Relaxed structures: amorphous SiO2/HfO2 with an oxide layer of 75% Lu and 25% Nd

Each slab has the added oxide between SiO2 below and HfO2 above. Learned potentials melted, quenched and relaxed it. DFT then relaxed only its middle, for up to 12 steps.

A slab (Hf24Lu6Nd2O108Si24), relaxed in r2SCAN:
164
Lattice="10.5 0 0 0 10.5 0 0 0 29" pbc="T T F"
O 0.076 7.246 5.031
O 2.615 6.814 5.207
O 3.907 4.44 5.611
O 7.717 6.801 5.56
O 5.443 2.107 5.697
O 6.523 4.466 5.748
O 1.752 9.341 5.673
O 5.176 6.732 5.849
Si 1.427 7.761 5.782
O 3.986 0.092 5.857
Si 3.738 6.014 6.039
Si 9.23 7.217 5.96
O 6.92 10.473 6.043
O 9.103 8.836 6.146
Si 5.208 3.607 6.174
Si 6.545 5.991 6.316
Si 5.449 0.635 6.377
Si 2.524 10.424 6.604
O 1.488 1.186 6.83
Si 8.323 10.082 6.814
O 9.348 0.839 7.016
O 10.342 3.313 7.044
O 9.539 5.99 7.004
O 1.266 7.563 7.399
Si 0.108 1.765 7.525
O 3.376 6.123 7.624
O 5.057 3.62 7.791
Si 10.142 4.735 7.825
O 5.37 0.556 7.996
O 6.45 5.825 7.967
O 2.964 9.984 8.123
O 7.96 9.428 8.24
O 1.083 5.178 8.435
Si 2.001 6.512 8.395
Si 5.653 4.68 8.854
Si 4.172 0.146 9.002
O 0.201 1.548 9.148
O 9.151 4.589 9.104
Si 6.804 9.26 9.443
O 6.745 3.74 9.622
O 5.144 9.391 9.579
O 6.982 7.705 9.84
O 2.2 7.125 9.857
O 5.052 5.654 10.027
O 3.842 1.212 10.106
Si 8.096 4.354 10.293
O 7.398 10.221 10.573
Si 6.197 6.623 10.73
Si 0.336 1.484 10.785
O 0.809 3.011 11.148
O 7.454 5.653 11.164
Si 1.799 6.948 11.426
O 1.436 0.526 11.483
O 9.451 0.995 11.505
O 8.689 3.514 11.487
O 1.945 5.36 11.777
O 0.329 7.45 11.79
Si 7.974 0.457 11.86
Lu 3.369 0.874 12.037
O 5.564 7.351 12.007
Si 1.509 3.901 12.267
O 2.936 7.739 12.292
O 6.872 1.523 12.405
O 2.975 3.117 12.591
Si 4.404 8.076 12.888
O 4.574 9.708 12.888
O 8.009 9.877 13.132
Nd 7.533 3.71 13.323
Nd 9.335 7.901 13.313
O 0.698 3.953 13.66
O 5.28 4.302 13.701
Si 4.029 3.292 13.874
Lu 6.099 0.334 14.09
O 4.373 1.717 14.052
O 8.166 5.989 14.078
O 4.637 7.525 14.385
O 0.545 7.912 14.796
O 7.352 1.981 14.935
O 3.255 4.074 15.08
Lu 4.617 5.786 15.437
Lu 1.2 4.653 15.52
Si 8.158 5.902 15.695
O 2.422 6.459 15.946
O 9.43 4.887 16.046
Si 1.565 7.849 16.009
Lu 1.044 0.87 16.225
O 6.69 5.323 16.197
O 8.554 7.392 16.242
O 9.73 10.135 16.184
O 6.562 10.172 16.229
O 2.408 9.25 16.315
Hf 8.225 1.089 16.394
O 9.905 2.251 16.405
O 1.762 2.883 16.903
O 0.728 7.783 17.488
Hf 9.277 8.649 17.56
O 7.781 2.517 17.84
Hf 9.619 3.77 17.803
O 4.272 5.391 17.916
O 4.366 0.178 18.136
O 4.489 2.829 18.112
O 0.863 4.976 18.099
Hf 6.144 9.554 18.103
O 1.185 0.169 18.153
Lu 6.222 4.115 18.241
O 8.124 10.443 18.235
Hf 2.788 3.874 18.311
O 8.181 5.064 18.37
O 4.654 8.164 18.418
Hf 2.833 9.358 18.403
O 7.377 7.98 18.517
O 9.874 2.545 19.426
O 9.72 7.753 19.414
Hf 0.837 6.503 19.501
Hf 4.253 6.557 19.583
O 2.483 7.743 19.596
Hf 8.006 1.393 19.699
Hf 4.52 1.521 19.674
Hf 8.09 6.5 19.717
Hf 0.894 1.25 19.801
O 2.561 2.523 19.756
O 6.292 2.592 19.938
O 6.211 0.037 20.016
O 6.12 5.641 20.014
O 2.7 5.249 20.06
O 2.737 10.495 20.179
O 9.713 0.161 20.267
O 9.783 5.362 20.256
O 0.961 1.248 21.82
O 4.452 1.248 21.819
O 7.958 1.244 21.817
O 0.964 6.496 21.801
O 4.447 6.496 21.802
O 7.957 6.49 21.799
O 0.959 3.966 22.012
O 4.459 3.967 22.013
O 7.959 3.962 22.003
O 0.962 9.22 22.002
O 4.457 9.221 22.003
O 7.959 9.216 21.996
Hf 2.709 5.084 22.291
Hf 6.21 5.078 22.286
Hf 9.709 5.077 22.286
Hf 2.709 10.34 22.3
Hf 6.21 10.334 22.295
Hf 9.711 10.334 22.295
Hf 0.959 2.497 23.407
Hf 4.459 2.497 23.406
Hf 7.959 2.495 23.403
Hf 0.961 7.744 23.387
Hf 4.457 7.745 23.388
Hf 7.96 7.742 23.382
O 2.708 1.201 23.782
O 6.209 1.198 23.772
O 9.709 1.196 23.775
O 2.709 3.646 23.825
O 6.212 3.643 23.825
O 9.706 3.642 23.824
O 6.207 6.449 23.753
O 9.71 6.446 23.754
O 2.708 6.451 23.766
O 2.709 8.894 23.819
O 6.211 8.889 23.814
O 9.708 8.887 23.812

A slab (Hf24Lu6Nd2O108Si24), relaxed in r2SCAN:
164
Lattice="10.5 0 0 0 10.5 0 0 0 29" pbc="T T F"
O 1.272 0.677 5.243
O 3.287 2.171 5.21
O 3.533 9.895 5.154
O 3.229 7.18 5.504
O 9.991 2.781 5.597
O 2.45 4.68 5.721
Si 2.821 0.724 5.757
O 9.232 0.253 5.946
O 5.011 3.895 5.898
Si 0.002 1.269 6.004
O 7.404 2.807 6.054
Si 3.462 3.5 6.117
Si 3.416 8.642 6.185
Si 2.376 6.126 6.415
Si 8.826 3.444 6.525
O 8.62 5.064 6.624
O 0.836 6.633 6.577
Si 6.089 3.212 6.901
O 1.993 8.897 6.981
O 4.726 8.61 7.118
O 7.237 9.408 7.072
Si 8.752 9.887 7.246
O 6.768 6.92 7.318
O 3.221 0.674 7.364
O 9.786 8.64 7.418
Si 0.744 7.982 7.507
O 0.48 1.343 7.564
O 5.498 1.942 7.724
O 3.233 3.182 7.716
Si 7.53 5.58 7.74
Si 6.188 8.374 7.736
O 3.021 6.167 7.93
O 6.457 4.384 7.953
O 9.069 2.975 8.067
Si 3.953 1.817 8.265
O 8.807 0.345 8.565
Si 9.789 1.639 8.624
O 1.14 7.566 9.047
O 8.173 5.692 9.242
O 6.027 8.631 9.322
Si 2.52 6.734 9.389
O 3.844 1.608 9.819
O 3.645 7.711 10.038
O 10.392 1.948 10.066
O 2.231 5.508 10.405
Si 4.948 8.536 10.546
Si 7.691 5.029 10.658
O 6.167 4.579 10.787
O 8.669 3.747 11.072
O 4.535 9.999 11.115
Si 4.539 1.12 11.207
Si 10.007 2.887 11.315
O 6.039 1.707 11.408
O 5.737 7.794 11.729
O 0.759 3.742 11.791
O 7.899 6.173 11.807
Si 1.75 5.075 11.915
O 3.759 1.955 12.349
O 9.543 1.698 12.413
Lu 5.085 3.944 12.419
O 0.974 6.304 12.581
Si 6.689 6.866 12.644
O 3.011 4.507 12.766
Lu 7.394 1.523 12.93
O 2.598 8.814 13.223
O 5.675 5.846 13.419
Lu 0.733 8.016 13.642
O 9.678 9.75 13.585
Si 10.041 0.836 13.783
O 7.456 7.752 13.756
O 6.76 3.24 13.882
O 6.689 0.006 14.137
Lu 2.696 2.576 14.111
O 0.973 1.331 14.157
O 3.52 0.552 14.644
Si 3.135 9.486 14.57
O 0.938 4.106 14.754
O 9.031 1.429 14.916
O 4.533 3.291 15.019
Hf 7.965 9.177 14.987
O 4.48 8.836 15.261
Si 6.099 3.428 15.375
O 0.606 6.797 15.508
Nd 5.039 6.627 15.588
O 1.858 9.143 15.57
Lu 5.305 0.396 15.788
Si 1.26 5.326 15.767
Lu 0.011 2.663 16.049
O 6.528 4.817 16.077
O 2.83 5.592 16.122
O 9.572 9.023 16.255
O 6.527 2.223 16.412
O 1.906 2.005 16.525
O 7.228 7.686 16.456
O 7.206 10.229 16.715
Hf 0.792 8.446 17.032
O 0.743 4.683 17.213
O 4.332 0.348 17.817
Nd 7.886 5.538 17.79
O 9.053 3.101 17.852
O 4.342 6.571 17.917
Hf 7.684 1.43 17.988
O 9.593 7.199 18.015
Hf 8.101 8.801 18.008
O 9.306 0.215 18.099
Hf 2.638 1.442 18.184
O 3.515 3.443 18.269
Hf 2.658 5.359 18.26
O 1.409 10.064 18.356
O 1.633 7.215 18.497
O 7.046 7.426 19.07
O 7.03 10.158 19.186
O 6.272 2.039 19.261
O 6.249 4.942 19.271
O 1.087 1.97 19.408
Hf 5.171 0.033 19.648
Hf 10.246 3.481 19.61
Hf 5.255 6.867 19.628
Hf 10.455 0.163 19.664
Hf 4.975 3.493 19.676
O 1.175 4.984 19.737
Hf 0.056 6.765 19.714
O 9.15 5.241 20.037
O 4.338 8.727 20.079
O 9.625 8.76 20.061
O 3.847 1.62 20.154
O 9.142 1.779 20.195
O 3.838 5.304 20.155
O 5.129 3.488 21.787
O 10.382 3.483 21.803
O 5.13 6.99 21.783
O 10.381 6.985 21.804
O 5.128 10.491 21.786
O 10.38 10.481 21.8
O 2.604 3.488 21.985
O 7.855 3.491 21.992
O 2.601 6.988 21.98
O 7.857 6.993 21.992
O 2.601 10.485 21.982
O 7.853 10.494 21.993
Hf 3.721 1.737 22.268
Hf 8.972 1.741 22.287
Hf 3.72 5.24 22.267
Hf 8.972 5.241 22.288
Hf 3.72 8.738 22.265
Hf 8.972 8.743 22.286
Hf 1.141 3.484 23.382
Hf 6.382 3.492 23.375
Hf 1.14 6.986 23.382
Hf 6.382 6.992 23.372
Hf 1.139 10.483 23.38
Hf 6.38 10.493 23.375
O 5.09 1.744 23.743
O 5.089 5.245 23.741
O 5.089 8.742 23.739
O 2.291 1.734 23.799
O 7.532 1.744 23.81
O 10.349 1.735 23.756
O 2.287 5.239 23.8
O 7.529 5.243 23.804
O 10.344 5.233 23.76
O 2.288 8.732 23.8
O 7.529 8.744 23.805
O 10.345 8.741 23.759

A slab (Hf24Lu6Nd2O108Si24), relaxed in r2SCAN:
164
Lattice="10.5 0 0 0 10.5 0 0 0 29" pbc="T T F"
O 6.418 1.572 5.226
O 4.098 6.416 5.227
O 6.151 4.342 5.252
O 1.29 6.825 5.272
O 8.534 3.008 5.399
O 9.166 7.465 5.372
O 7.341 9.453 5.533
O 0.769 2.7 5.798
Si 6.956 3.012 5.796
O 6.619 6.899 5.803
O 4.811 10.078 5.791
O 10.021 4.987 5.861
Si 5.498 5.743 5.86
Si 6.309 0.128 5.986
Si 10.364 6.546 6.002
Si 2.75 7.057 5.966
Si 7.791 7.989 6.086
Si 9.867 3.431 6.207
O 2.774 8.665 6.197
O 2.642 0.963 6.256
Si 3.431 10.082 6.62
Si 2.055 2.389 6.754
O 3.116 3.634 6.775
O 6.863 2.955 7.429
O 5.06 5.32 7.366
O 2.64 6.227 7.36
O 6.517 0.387 7.571
O 10.346 6.828 7.613
Si 3.524 4.917 7.719
O 8.091 8.083 7.694
O 9.66 3.035 7.782
O 3.594 10.123 8.227
O 1.585 2.335 8.313
Si 6.589 1.735 8.456
Si 9.029 7.041 8.533
O 8.13 5.674 8.707
Si 0.213 2.913 8.976
O 5.209 2.018 9.204
O 3.177 4.673 9.289
O 7.801 1.561 9.474
O 0.552 4.393 9.51
O 1.536 9.226 9.678
Si 3.012 9.876 9.704
O 9.78 7.695 9.832
O 10.305 1.89 10.197
Si 1.869 5.029 10.22
O 3.125 0.976 10.331
Si 7.433 5.545 10.26
O 1.667 6.621 10.358
Si 0.763 7.972 10.434
Si 4.667 1.629 10.642
O 5.904 4.951 10.578
Si 8.825 1.178 10.667
O 3.954 9.033 10.711
O 8.41 4.382 10.843
O 7.5 6.945 11.018
O 8.885 10.154 11.044
O 5.405 0.485 11.484
O 4.483 2.954 11.53
O 2.002 4.194 11.614
Lu 2.005 2.106 11.876
O 8.299 1.988 11.957
Si 5.387 4.31 12.008
O 0.597 8.434 11.969
Si 4.456 9.753 12.125
Si 8.248 3.575 12.231
Nd 7.926 8.632 12.401
O 6.755 3.876 12.808
O 3.121 10.351 12.833
O 5.501 8.899 12.988
O 9.544 3.961 13.104
O 4.507 5.046 13.129
O 0.455 1.681 13.282
O 1.505 6.472 13.518
Si 0.616 7.774 13.481
O 2.926 2.324 13.773
Lu 2.358 4.635 13.845
O 9.524 7.695 13.832
Si 10.092 2.842 14.195
Hf 1.723 0.386 14.42
O 1.358 8.866 14.488
O 8.785 2.264 14.848
O 5.584 0.818 15.119
O 0.663 3.673 15.081
Lu 5.644 8.848 15.191
O 7.718 9.471 15.195
O 6.775 6.996 15.338
Hf 4.25 2.33 15.393
O 3.908 7.357 15.44
Lu 5.194 5.568 15.471
O 3.399 4.237 15.618
O 0.33 0.574 15.739
O 3.083 0.662 15.84
Lu 7.543 1.014 15.847
O 5.916 3.461 15.943
Lu 8.801 7.577 15.919
O 0.404 6.703 16.039
Hf 2.106 7.629 16.265
Nd 0.482 4.663 17.27
O 5.047 9.228 17.347
O 8.903 5.708 17.418
O 1.973 9.295 17.394
O 9.514 9.204 17.451
Hf 3.548 0.023 17.722
Hf 0.302 0.306 17.662
O 4.19 2.131 17.65
O 10.001 2.178 17.738
O 5.091 5.336 17.712
O 7.241 1.9 17.829
O 2.369 6.398 17.822
Hf 5.87 3.425 17.975
O 1.955 1.01 18.645
O 2.125 4.09 18.98
O 7.28 7.547 19.034
Hf 3.667 5.662 19.086
Hf 8.687 2.31 19.214
Hf 5.722 8.961 19.213
O 7.295 3.999 19.265
Hf 8.364 5.755 19.283
Hf 8.807 8.99 19.31
O 7.225 10.178 19.281
Hf 3.021 2.477 19.412
O 4.468 0.144 19.602
O 9.809 0.35 19.661
O 4.62 3.758 19.735
O 9.769 4.003 19.698
O 9.78 7.238 19.797
O 4.595 7.315 19.784
O 3.339 2.083 21.402
O 8.589 2.083 21.405
O 3.339 5.585 21.402
O 8.589 5.584 21.404
O 3.34 9.083 21.402
O 8.59 9.082 21.404
O 0.617 2.08 21.605
O 5.868 2.083 21.6
O 0.617 5.58 21.603
O 5.868 5.582 21.599
O 0.618 9.081 21.601
O 5.867 9.083 21.599
Hf 4.757 0.334 21.887
Hf 10.007 0.329 21.889
Hf 4.756 3.833 21.885
Hf 10.005 3.83 21.89
Hf 4.755 7.332 21.885
Hf 10.005 7.33 21.89
Hf 2.093 2.08 22.989
Hf 7.342 2.081 22.99
Hf 2.093 5.579 22.989
Hf 7.342 5.582 22.99
Hf 2.094 9.079 22.988
Hf 7.341 9.082 22.989
O 0.948 0.329 23.415
O 3.39 0.332 23.359
O 6.197 0.333 23.412
O 8.639 0.331 23.362
O 0.947 3.83 23.417
O 3.388 3.832 23.358
O 6.197 3.833 23.413
O 8.638 3.833 23.363
O 0.949 7.33 23.414
O 3.389 7.333 23.361
O 6.197 7.333 23.411
O 8.638 7.332 23.364

A slab (Hf24Lu6Nd2O108Si24), relaxed in r2SCAN:
164
Lattice="10.5 0 0 0 10.5 0 0 0 29" pbc="T T F"
O 5.259 4.156 5.23
O 2.559 4.74 5.16
O 4.433 6.752 5.174
O 10.474 4.151 5.497
Si 4.066 5.213 5.608
O 2.59 8.597 5.607
O 5.955 1.586 5.715
O 5.133 9.379 5.67
O 7.864 3.404 5.908
O 10.284 9.016 5.885
Si 4.122 8.143 6.013
Si 6.244 3.152 6.094
Si 1.242 4.993 6.112
O 0.971 6.608 6.143
O 7.634 10.082 6.171
Si 6.064 0.06 6.328
Si 1.165 8.214 6.315
Si 9.262 3.897 6.572
Si 8.955 9.348 6.811
O 3.843 5.244 7.207
O 9.126 5.378 7.214
O 8.441 7.936 7.384
O 5.896 3.523 7.64
O 4.256 7.725 7.612
O 1.379 4.453 7.664
O 5.434 0.229 7.828
O 9.848 2.943 7.787
O 1.408 8.662 7.848
O 6.817 6.023 7.988
O 9.446 10.3 8.025
Si 8.358 6.497 8.064
Si 3.867 6.323 8.401
Si 6.134 4.733 8.702
Si 0.545 3.571 8.761
Si 1.614 7.917 9.238
O 2.604 6.652 9.282
Si 5.771 0.06 9.404
O 4.852 5.495 9.391
O 0.218 7.193 9.39
O 7.214 9.814 9.443
Si 8.776 10.282 9.516
O 1.312 2.397 9.566
O 8.5 6.342 9.666
O 0.045 4.629 9.941
O 8.959 1.32 9.971
O 6.939 4.166 9.981
O 4.526 9.739 10.034
Si 9.963 6.099 10.256
O 5.96 1.377 10.351
O 2.016 8.897 10.425
O 9.447 9.255 10.586
Si 3.252 9.75 11.032
Si 1.611 1.993 11.146
O 2.625 0.715 11.252
Si 9.128 1.87 11.486
O 8.754 3.444 11.641
Si 7.28 4.171 11.558
O 9.861 6.758 11.758
O 0.174 1.607 11.874
O 2.263 3.213 11.91
Si 6.323 1.508 11.951
Si 9.202 8.422 11.975
O 7.907 1.104 12.269
O 6.213 3.115 12.319
O 3.789 8.916 12.337
O 7.718 8.516 12.518
O 7.199 5.37 12.589
O 2.933 6.318 12.681
O 5.393 0.649 12.872
O 10.331 8.812 13.068
Si 3.515 7.662 13.389
Lu 2.969 4.246 13.521
Lu 0.825 6.819 13.507
Lu 6.043 9.289 13.61
O 4.832 7.671 14.309
O 2.294 8.075 14.386
Lu 6.64 4.49 14.451
O 1.524 5.127 14.845
O 4.555 4.765 14.859
O 9.722 1.297 14.965
O 9.958 6.983 15.089
O 2.989 2.616 15.221
Nd 9.775 9.357 15.249
O 6.654 2.457 15.337
O 7.26 9.489 15.293
O 4.453 10.451 15.415
O 8.529 4.36 15.573
Lu 1.234 1.416 15.879
Hf 4.813 1.823 15.901
Hf 8.632 2.345 16.229
O 1.335 9.846 16.229
Hf 10.216 5.452 16.25
Nd 3.428 8.741 16.401
O 0.284 3.454 16.554
Hf 3.24 4.808 16.55
Si 7.174 9.532 16.899
O 4.579 3.506 17.166
O 8.496 8.596 17.236
O 7.631 0.58 17.271
O 1.458 6.163 17.319
O 4.382 6.311 17.318
O 9.967 1.297 17.512
O 5.801 8.986 17.64
O 5.089 1.13 17.818
O 1.976 1.481 17.945
O 9.03 6.04 17.904
O 8.621 3.098 18.42
Hf 0.579 2.917 18.473
O 2.422 4.111 18.54
O 3.413 9.48 18.905
Hf 8.71 0.821 19.133
Lu 4.971 2.866 19.109
O 6.287 4.638 19.081
Hf 5.333 6.352 19.074
Hf 8.923 8.159 19.141
O 10.243 9.701 19.22
Hf 1.815 0.105 19.338
Hf 1.609 5.827 19.314
Hf 5.364 10.348 19.274
Hf 8.467 4.867 19.353
O 7.475 9.638 19.48
O 0.018 4.496 19.605
O 6.752 1.597 19.832
O 3.482 6.633 19.845
O 7.205 6.937 19.772
O 3.578 1.403 19.949
O 0.073 1.605 19.932
O 0.024 7.07 19.876
O 1.745 0.311 21.48
O 5.243 0.311 21.48
O 8.747 0.311 21.48
O 1.743 5.562 21.478
O 5.245 5.562 21.478
O 8.746 5.562 21.477
O 1.745 2.836 21.672
O 5.245 2.837 21.674
O 8.742 2.837 21.672
O 1.744 8.088 21.67
O 5.245 8.088 21.673
O 8.744 8.088 21.672
Hf 3.494 1.722 21.962
Hf 6.993 1.722 21.963
Hf 10.493 1.722 21.961
Hf 3.494 6.973 21.96
Hf 6.994 6.973 21.961
Hf 10.493 6.972 21.96
Hf 1.745 4.308 23.061
Hf 5.245 4.308 23.061
Hf 8.744 4.309 23.061
Hf 1.745 9.558 23.062
Hf 5.245 9.558 23.063
Hf 8.746 9.558 23.063
O 3.494 0.352 23.438
O 6.994 0.351 23.437
O 10.495 0.352 23.437
O 3.493 5.602 23.434
O 6.996 5.602 23.434
O 10.493 5.603 23.434
O 3.494 3.161 23.487
O 6.994 3.16 23.49
O 10.494 3.161 23.484
O 3.493 8.41 23.486
O 6.995 8.41 23.488
O 10.495 8.41 23.486

A slab (Hf24Lu6Nd2O108Si24), relaxed in r2SCAN:
164
Lattice="10.5 0 0 0 10.5 0 0 0 29" pbc="T T F"
O 8.712 0.802 5.164
O 3.571 0.845 5.331
O 0.924 1.578 5.279
O 3.072 6.178 5.32
O 9.361 3.34 5.406
O 2.744 3.464 5.42
O 8.337 8.736 5.605
O 6.132 10.405 5.562
Si 9.87 1.815 5.744
O 0.664 5.128 5.727
Si 2.43 1.911 5.848
O 8.807 6.131 5.816
O 4.128 8.732 5.79
Si 7.721 10.218 5.907
Si 2.249 4.91 5.968
Si 9.651 4.77 6.15
Si 4.583 10.281 6.089
Si 3.612 7.319 6.376
Si 8.448 7.494 6.646
O 9.931 1.533 7.347
O 4.711 6.505 7.254
O 7.008 7.413 7.34
O 2.352 7.602 7.386
O 2.51 1.845 7.475
O 7.852 10.403 7.52
O 2.392 4.998 7.593
O 4.439 0.126 7.692
O 9.295 4.494 7.722
O 9.434 7.773 7.924
O 7.606 2.42 8.016
O 6.715 4.896 8.104
Si 6.062 6.389 8.115
Si 8.604 1.15 8.201
Si 2.115 6.365 8.425
Si 3.667 1.329 8.494
Si 7.96 3.932 8.475
O 4.771 2.489 8.87
O 0.682 6.441 9.12
Si 10.215 7.722 9.373
O 2.662 0.578 9.539
O 8.991 0.877 9.685
O 3.114 6.396 9.699
O 5.752 6.689 9.671
O 0.786 9.026 9.689
O 8.335 3.957 10.05
Si 1.627 10.208 10.425
Si 4.862 2.91 10.506
Si 4.481 6.138 10.531
O 4.628 4.492 10.697
O 9.348 7.478 10.683
O 5.333 10.336 10.79
O 6.377 2.575 11.135
O 0.572 0.685 11.21
Si 9.472 0.712 11.197
O 3.888 1.928 11.384
Si 7.836 3.342 11.441
O 2.715 9.767 11.607
Si 4.07 0.271 11.699
O 8.66 9.973 11.764
O 8.7 1.994 11.938
O 4.332 6.964 11.88
Lu 6.758 0.446 12.191
O 7.817 4.342 12.644
Nd 8.633 7.829 12.803
Lu 2.483 7.233 12.869
O 4.704 0.165 13.195
O 0.08 8.593 13.697
O 7.148 9.601 13.791
O 1.117 5.909 13.913
O 3.578 5.699 14.118
O 5.644 3.996 14.336
Lu 5.18 8.823 14.366
O 9.021 5.955 14.525
O 6.031 6.769 14.514
O 3.127 8.273 14.504
Lu 7.929 3.822 14.709
Si 5.063 5.494 14.659
O 10.08 3.642 14.772
Si 10.487 5.178 14.76
O 9.647 0.204 15.239
Si 10.23 9.191 15.16
O 6.843 1.901 15.497
O 8.755 8.436 15.614
Hf 7.646 0 15.752
Hf 5.006 2.93 16.014
Nd 2.519 6.721 16.004
O 3.287 2.221 16.202
O 5.903 9.502 16.159
O 4.731 5.118 16.316
O 0.251 5.727 16.338
O 0.801 8.723 16.289
Hf 8.704 6.633 16.499
O 7.465 4.997 16.576
Lu 1.518 1.985 17.549
O 7.838 10.43 17.737
O 7.245 7.258 17.867
O 2.439 10.444 17.901
O 5.462 3.316 18.021
O 2.256 4.166 17.953
Hf 5.962 5.626 18.045
O 4.63 7.243 18.043
O 10.42 0.383 18.239
O 10.097 3.746 18.226
O 9.794 7.099 18.186
O 1.916 7.179 18.22
Lu 6.042 9.09 18.272
O 5.179 0.649 18.443
Hf 0.905 9.125 18.352
Hf 0.712 5.433 18.56
Si 5.831 2.026 18.99
O 7.393 2.071 19.366
Hf 8.857 0.218 19.518
O 2.398 2.017 19.519
O 7.458 5.305 19.47
Hf 3.402 0.191 19.643
Hf 8.8 3.677 19.709
Hf 3.273 3.883 19.704
Hf 3.371 7.277 19.686
Hf 8.482 7.273 19.726
O 4.726 5.413 19.877
O 7.514 9.003 19.878
O 2.216 9.022 19.954
O 10.016 8.964 20.023
O 2.13 5.495 20.117
O 4.699 8.989 20.098
O 4.827 2.253 20.239
O 9.934 5.48 20.196
O 9.789 1.971 20.257
O 3.554 0.257 21.818
O 8.807 0.251 21.817
O 3.555 3.744 21.809
O 8.809 3.763 21.809
O 3.56 7.234 21.815
O 8.812 7.262 21.807
O 0.833 0.253 22.023
O 6.079 0.255 22.012
O 0.832 3.756 22.011
O 6.084 3.753 21.997
O 6.085 7.25 21.998
O 0.839 7.256 22.007
Hf 4.963 2.005 22.299
Hf 10.22 2.006 22.301
Hf 4.964 5.5 22.293
Hf 10.22 5.508 22.294
Hf 4.971 8.999 22.296
Hf 10.22 9.003 22.306
Hf 2.304 0.251 23.406
Hf 7.551 0.255 23.397
Hf 2.304 3.752 23.398
Hf 7.548 3.758 23.389
Hf 2.303 7.248 23.4
Hf 7.553 7.253 23.389
O 1.153 2.006 23.831
O 3.594 2.005 23.775
O 6.401 2.011 23.822
O 8.84 2.012 23.763
O 1.15 5.506 23.827
O 3.593 5.491 23.769
O 6.399 5.504 23.818
O 8.84 5.512 23.76
O 1.155 8.998 23.837
O 3.595 8.995 23.763
O 6.404 9.001 23.821
O 8.843 9.004 23.773

A slab (Hf24Lu6Nd2O108Si24), relaxed in r2SCAN:
164
Lattice="10.5 0 0 0 10.5 0 0 0 29" pbc="T T F"
O 4.519 5.859 5.09
O 6.736 7.377 5.229
O 4.384 8.617 5.191
O 4.951 3.143 5.424
O 5.227 0.574 5.626
O 8.844 5.83 5.567
Si 5.155 7.275 5.613
O 8.979 3.137 5.766
O 2.621 10.382 5.879
O 0.638 4.596 6.023
Si 4.517 4.554 6.081
Si 4.161 9.939 6.098
Si 8.043 7.101 6.164
O 9.036 8.365 6.226
O 8.569 0.456 6.272
O 1.422 2.11 6.334
Si 9.541 4.578 6.282
Si 5.426 1.963 6.441
Si 8.461 1.982 6.788
O 3.075 4.313 6.774
Si 1.598 0.597 6.914
Si 1.624 3.633 6.888
O 6.899 2.22 7.007
Si 9.264 9.726 7.062
O 0.322 10.137 7.107
O 5.689 4.797 7.188
O 5.017 7.252 7.239
O 7.51 6.721 7.661
O 4.37 9.854 7.737
O 4.508 1.939 7.795
O 9.303 4.631 7.916
Si 6.006 6.187 7.96
O 9.339 2.092 8.169
O 2.257 0.732 8.393
O 1.1 3.578 8.441
O 8.564 9.489 8.529
Si 3.866 0.668 8.579
Si 10.008 3.449 8.801
O 5.765 5.856 9.514
O 4.297 0.782 10.123
O 3.152 6.309 10.089
Si 8.694 9.368 10.107
O 4.811 3.341 10.248
O 10.044 3.962 10.318
O 10.215 9.075 10.448
Lu 1.673 4.936 10.475
O 8.114 0.265 10.625
Si 5.737 4.638 10.657
O 7.707 8.128 10.674
O 4.931 8.229 10.846
O 7.29 4.396 10.877
O 0.391 6.609 10.887
Lu 8.834 5.73 11.048
O 2.238 8.584 10.991
Si 3.467 7.524 11.091
Si 4.725 1.977 11.186
Si 0.706 8.171 11.388
Si 6.328 8.336 11.634
O 6.262 1.771 11.705
Si 7.3 0.6 11.976
O 5.051 5.044 12.07
O 2.379 4.572 12.345
O 6.456 9.764 12.36
O 3.778 2.035 12.46
O 3.463 6.971 12.649
O 6.453 7.204 12.759
Si 3.686 5.36 12.876
O 0.352 8.424 12.906
O 8.462 0.859 13.056
O 8.861 6.167 13.059
Si 7.536 6.654 13.834
Lu 3.139 2.139 14.45
O 3.828 4.973 14.46
O 1.292 0.998 14.611
Si 8.415 1.123 14.645
O 7.005 5.295 14.552
O 9.384 2.492 14.856
O 6.9 1.41 15.014
O 7.832 7.818 14.968
Nd 0 8.476 15.061
O 1.323 3.458 15.256
O 4.175 0.525 15.417
Si 0.444 2.106 15.384
O 2.273 7.957 15.428
O 9.069 10.438 15.541
O 10.327 6.158 15.619
Lu 8.824 4.675 15.689
Nd 1.929 5.612 15.882
Hf 3.835 9.058 15.933
Lu 5.432 5.043 15.993
O 5.048 7.365 15.999
O 4.182 3.047 16.479
Hf 5.816 1.511 16.656
O 6.756 3.481 16.771
Hf 6.828 7.987 16.78
O 0.133 1.737 16.936
O 7.365 6.04 17.005
O 5.808 9.836 17.015
O 0.643 9.202 17.474
Lu 9.475 10.495 17.722
O 9.254 4.107 17.757
O 3.284 9.287 17.761
O 7.508 1.198 18.002
O 1.871 4.525 17.998
O 8.383 8.542 18.033
O 5.159 5.028 18.314
Hf 7.388 4.524 18.442
Hf 3.657 3.114 18.501
O 4.845 1.438 18.596
Hf 0.284 2.864 18.642
O 5.586 7.932 18.731
O 2.095 2.074 18.843
Hf 4.937 9.893 19.024
O 0.313 6.886 19.148
Hf 1.678 8.682 19.075
O 9.653 1.421 19.445
O 3.018 6.965 19.355
Hf 8.986 7.573 19.631
O 7.33 6.201 19.733
Hf 1.654 5.476 19.756
Hf 5 6.402 19.758
Hf 7.721 1.439 19.963
O 6.965 3.331 19.99
O 0.067 4.235 20.134
O 3.418 4.416 20.147
O 10.271 9.181 20.055
O 3.292 9.55 20.137
O 6.767 10.103 20.112
O 1.605 2.663 21.75
O 1.602 7.919 21.725
O 5.095 7.914 21.729
O 8.594 7.916 21.726
O 5.098 2.661 21.751
O 8.592 2.66 21.752
O 1.602 5.189 21.935
O 5.098 5.187 21.945
O 8.598 5.186 21.94
O 1.604 10.446 21.923
O 5.107 10.444 21.926
O 8.602 10.444 21.924
Hf 3.349 4.071 22.237
Hf 6.847 4.073 22.238
Hf 10.35 4.075 22.232
Hf 3.354 9.327 22.205
Hf 6.852 9.326 22.207
Hf 10.353 9.329 22.203
Hf 1.605 1.405 23.327
Hf 5.105 1.405 23.33
Hf 8.602 1.405 23.329
Hf 1.601 6.667 23.314
Hf 5.098 6.667 23.321
Hf 8.599 6.667 23.316
O 3.355 0.255 23.741
O 6.856 0.256 23.746
O 10.354 0.257 23.741
O 3.351 2.699 23.711
O 6.847 2.701 23.712
O 10.352 2.7 23.702
O 10.352 5.519 23.75
O 3.347 7.959 23.682
O 6.847 7.96 23.683
O 10.349 7.959 23.675
O 3.346 5.517 23.757
O 6.85 5.52 23.755
